Relaxed crystal structures

Ti2Co5SiB2 (P4/mbm), relaxed in r2SCAN:
{"group": "P4/mbm", "cell": {"a": 8.455, "c": 2.856}, "sites": [["Ti", "4g", 0.1758, 0.6758, 0], ["Co", "2c", 0, 0.5, 0.5], ["Co", "8j", 0.0671, 0.2149, 0.5], ["Si", "2a", 0, 0, 0], ["B", "4g", 0.379, 0.879, 0]]}
